Relaxed structures: P4/mmm MnIr(110) on Pm-3m PrHg(110)

3 cells of MnIr(110) on 2 of PrHg(110), with [1-10] along [001]; the film is strained by +0.2% and −0.9% in the plane and +0.4% along its normal. The learned potential PET-MAD placed the film on the substrate, for up to three pairs of terminations. DFT then relaxed up to 6 Å on each side of the interface, with the rest of the substrate held and the rest of the film rigid, and the same atoms of each slab alone.

The interface (10 Hg, 18 Ir, 18 Mn and 10 Pr atoms), relaxed in r2SCAN+rVV10:
56
Lattice="3.8251 0 0 0 10.8191 0 0 0 38.4" pbc="T T F"
Pr 3.822 5.393 7.494
Pr 3.822 10.802 7.494
Hg 1.91 2.689 7.683
Hg 1.91 8.098 7.683
Hg 1.92 0.001 10.168
Hg 1.92 5.41 10.168
Pr 0.002 2.701 10.408
Pr 0.002 8.111 10.408
Pr 0 0 13.124
Hg 1.913 2.705 13.124
Pr 0 5.41 13.124
Hg 1.913 8.114 13.124
Hg 1.913 0.003 15.707
Hg 1.912 5.414 15.702
Pr 0 2.702 15.879
Pr 0 8.126 15.879
Pr 0 0.01 18.469
Pr 3.822 5.418 18.539
Hg 1.913 2.566 18.558
Hg 1.913 8.272 18.556
Ir 0.003 1.878 20.837
Ir 0.003 8.967 20.837
Mn 1.915 0.013 20.938
Mn 1.915 3.677 21.003
Mn 1.915 7.168 21.003
Ir 0.003 5.423 21.163
Mn 0.003 0.013 22.793
Ir 1.915 1.812 22.827
Ir 1.915 9.033 22.827
Mn 0.003 3.582 22.945
Mn 0.003 7.263 22.945
Ir 1.916 5.423 22.964
Mn 1.915 0.013 24.801
Ir 0.003 1.792 24.817
Mn 1.915 3.597 24.849
Mn 1.915 7.249 24.849
Ir 0.003 9.053 24.817
Ir 0.003 5.423 24.869
Mn 0.003 0.013 26.77
Ir 1.915 1.816 26.77
Mn 0.003 3.62 26.77
Ir 1.915 5.423 26.77
Mn 0.003 7.226 26.77
Ir 1.915 9.029 26.77
Mn 1.915 0.013 28.706
Ir 0.003 1.816 28.706
Mn 1.915 3.62 28.706
Ir 0.003 5.423 28.706
Mn 1.915 7.226 28.706
Ir 0.003 9.029 28.706
Mn 0.003 0.013 30.642
Ir 1.915 1.816 30.642
Mn 0.003 3.62 30.642
Ir 1.915 5.423 30.642
Mn 0.003 7.226 30.642
Ir 1.915 9.029 30.642

The strained slab of P4/mmm MnIr(110) alone (18 Ir and 18 Mn atoms), relaxed in r2SCAN+rVV10:
36
Lattice="3.8251 0 0 0 10.8191 0 0 0 23.04" pbc="T T F"
Mn 1.917 0.022 6.625
Mn 1.917 3.628 6.625
Mn 1.917 7.235 6.625
Ir 0.004 1.825 6.752
Ir 0.004 5.432 6.752
Ir 0.004 9.038 6.752
Mn 0.004 0.022 8.633
Ir 1.916 1.825 8.614
Mn 0.004 3.628 8.633
Ir 1.916 5.432 8.614
Mn 0.004 7.235 8.633
Ir 1.916 9.038 8.614
Mn 1.917 0.022 10.552
Ir 0.004 1.825 10.565
Mn 1.917 3.628 10.552
Ir 0.004 5.432 10.565
Mn 1.917 7.235 10.552
Ir 0.004 9.038 10.565
Mn 0.004 0.022 12.488
Ir 1.917 1.825 12.488
Mn 0.004 3.628 12.488
Ir 1.917 5.432 12.488
Mn 0.004 7.235 12.488
Ir 1.917 9.038 12.488
Mn 1.917 0.022 14.424
Ir 0.004 1.825 14.424
Mn 1.917 3.628 14.424
Ir 0.004 5.432 14.424
Mn 1.917 7.235 14.424
Ir 0.004 9.038 14.424
Mn 0.004 0.022 16.36
Ir 1.917 1.825 16.36
Mn 0.004 3.628 16.36
Ir 1.917 5.432 16.36
Mn 0.004 7.235 16.36
Ir 1.917 9.038 16.36
